Relaxed structures: P63/mmc Ti(10-11) on Cmcm ScGe(010)

5 cells of Ti(10-11) on 5 of ScGe(010), with [2-1-1-3] along [101]; the film is strained by +0.5% and −3.2% in the plane and +1.8% along its normal. The learned potential PET-MAD placed the film on the substrate, for up to three pairs of terminations. DFT then relaxed up to 6 Å on each side of the interface, with the rest of the substrate held and the rest of the film rigid, and the same atoms of each slab alone.

The interface (Ge30Sc30Ti60), relaxed in r2SCAN+rVV10:
120
Lattice="3.7582 4.0087 0 -11.2747 8.0175 0 0 0 40.32" pbc="T T F"
Sc -4.707 4.014 7.061
Sc -0.949 4.014 7.061
Sc 2.809 4.014 7.061
Sc -8.466 8.022 7.061
Sc -4.707 8.022 7.061
Ge 0.93 2.009 7.295
Ge -6.587 6.018 7.295
Ge -2.829 6.018 7.295
Ge 0.929 6.018 7.295
Ge -6.587 10.026 7.295
Ge -0.948 2.005 9.193
Ge -4.706 6.013 9.193
Ge -0.947 6.013 9.193
Ge -8.464 10.022 9.193
Ge -4.706 10.022 9.193
Sc -2.826 4.009 9.666
Sc 0.932 4.009 9.666
Sc -10.343 8.018 9.666
Sc -6.585 8.018 9.666
Sc -2.826 8.018 9.666
Sc -0.94 2.004 11.937
Sc -8.456 6.013 11.937
Sc -4.698 6.013 11.937
Sc -0.94 6.013 11.937
Sc -8.456 10.022 11.937
Ge -2.819 4.009 12.409
Ge 0.94 4.009 12.409
Ge -10.335 8.017 12.409
Ge -6.577 8.017 12.409
Ge -2.819 8.017 12.409
Ge -4.698 4.009 14.213
Ge -0.94 4.009 14.213
Ge 2.819 4.009 14.213
Ge -8.456 8.017 14.213
Ge -4.698 8.017 14.213
Sc -2.819 2.004 14.685
Sc 0.94 2.004 14.685
Sc -6.577 6.013 14.685
Sc -2.819 6.013 14.685
Sc -6.577 10.022 14.685
Sc -0.925 3.957 16.907
Sc 2.789 4.062 16.936
Sc -8.556 7.904 16.925
Sc -4.628 4.134 16.993
Sc -4.725 8.054 16.979
Ge -6.592 6.016 17.406
Ge -6.744 9.941 17.441
Ge 1.007 1.988 17.55
Ge 0.852 6.039 17.487
Ge -2.718 6.133 17.455
Ge -0.967 1.985 19.267
Ge -4.63 6.091 19.344
Sc -6.913 7.825 19.526
Sc 0.864 4.067 19.612
Sc -2.409 4.312 19.559
Sc -10.575 7.8 19.569
Sc -2.746 8.135 19.631
Ge -4.973 9.78 20.098
Ge -8.764 9.845 20.171
Ge -0.626 6.423 20.286
Ti -5.056 7.332 21.725
Ti -2.235 2.253 21.864
Ti -4.024 4.608 21.871
Ti -6.727 9.556 22.02
Ti 0.566 2.17 22.077
Ti 2.935 3.73 22.052
Ti -8.977 7.902 22.068
Ti -7.234 5.574 22.234
Ti -0.841 4.625 22.299
Ti -2.44 6.944 22.314
Ti 1.281 4.274 24.152
Ti -5.434 5.118 24.202
Ti -0.23 6.681 24.156
Ti -7 7.596 24.157
Ti -8.549 9.888 24.173
Ti -1.06 2.729 24.406
Ti -2.609 5.112 24.414
Ti -4.13 7.627 24.38
Ti -10.828 8.36 24.395
Ti -5.53 10.073 24.391
Ti 0.988 2.408 26.407
Ti -0.517 4.814 26.376
Ti -7.263 5.621 26.384
Ti -2.015 7.228 26.37
Ti -8.788 8.024 26.429
Ti -2.893 3.312 26.684
Ti 2.369 4.915 26.684
Ti -4.396 5.717 26.684
Ti -5.899 8.123 26.684
Ti -7.402 10.528 26.684
Ti -0.791 2.951 28.655
Ti -2.295 5.357 28.655
Ti -3.798 7.762 28.655
Ti -10.563 8.564 28.655
Ti -5.301 10.167 28.655
Ti 2.078 3.061 28.916
Ti -4.687 3.863 28.916
Ti 0.574 5.466 28.916
Ti -6.191 6.268 28.916
Ti -7.694 8.673 28.916
Ti -1.11 1.081 30.92
Ti -2.614 3.486 30.92
Ti -4.117 5.891 30.92
Ti -5.62 8.297 30.92
Ti -7.123 10.702 30.92
Ti 0.259 3.592 31.25
Ti -1.244 5.997 31.25
Ti -8.009 6.799 31.25
Ti -2.747 8.403 31.25
Ti -9.512 9.204 31.25
Ti 2.389 3.251 33.034
Ti -4.376 4.053 33.034
Ti 0.885 5.656 33.034
Ti -5.88 6.458 33.034
Ti -7.383 8.863 33.034
Ti 0.009 1.767 33.312
Ti -1.494 4.172 33.312
Ti -2.997 6.577 33.312
Ti -9.762 7.379 33.312
Ti -4.501 8.982 33.312

The strained slab of P63/mmc Ti(10-11) alone (Ti60), relaxed in r2SCAN+rVV10:
60
Lattice="3.7582 4.0087 0 -11.2747 8.0175 0 0 0 25.6" pbc="T T F"
Ti -2.186 2.131 7.114
Ti 3.075 3.734 7.113
Ti -3.689 4.537 7.113
Ti -5.192 6.943 7.114
Ti -6.697 9.347 7.113
Ti 0.65 2.225 7.415
Ti -0.853 4.632 7.413
Ti -7.617 5.433 7.411
Ti -2.356 7.036 7.412
Ti -9.121 7.837 7.415
Ti 1.314 4.308 9.244
Ti -5.451 5.11 9.244
Ti -0.19 6.713 9.245
Ti -6.954 7.515 9.245
Ti -8.458 9.92 9.244
Ti -1.072 2.822 9.527
Ti -2.575 5.227 9.526
Ti -4.078 7.632 9.526
Ti -10.844 8.433 9.527
Ti -5.582 10.037 9.526
Ti 0.987 2.429 11.54
Ti -0.517 4.834 11.54
Ti -7.282 5.636 11.539
Ti -2.02 7.239 11.54
Ti -8.785 8.041 11.54
Ti -2.91 3.341 11.814
Ti 2.351 4.945 11.814
Ti -4.414 5.746 11.814
Ti -5.917 8.152 11.814
Ti -7.42 10.557 11.814
Ti -0.809 2.981 13.785
Ti -2.313 5.386 13.785
Ti -3.816 7.791 13.785
Ti -10.581 8.593 13.785
Ti -5.319 10.196 13.785
Ti 2.06 3.09 14.047
Ti -4.705 3.892 14.047
Ti 0.556 5.495 14.047
Ti -6.209 6.297 14.047
Ti -7.712 8.702 14.047
Ti -1.128 1.11 16.05
Ti -2.631 3.515 16.05
Ti -4.135 5.921 16.05
Ti -5.638 8.326 16.05
Ti -7.141 10.731 16.05
Ti 0.241 3.622 16.38
Ti -1.262 6.027 16.38
Ti -8.027 6.828 16.38
Ti -2.765 8.432 16.38
Ti -9.53 9.234 16.38
Ti 2.371 3.28 18.164
Ti -4.394 4.082 18.164
Ti 0.867 5.686 18.164
Ti -5.898 6.487 18.164
Ti -7.401 8.893 18.164
Ti -0.009 1.796 18.442
Ti -1.512 4.201 18.442
Ti -3.015 6.606 18.442
Ti -9.78 7.408 18.442
Ti -4.519 9.011 18.442
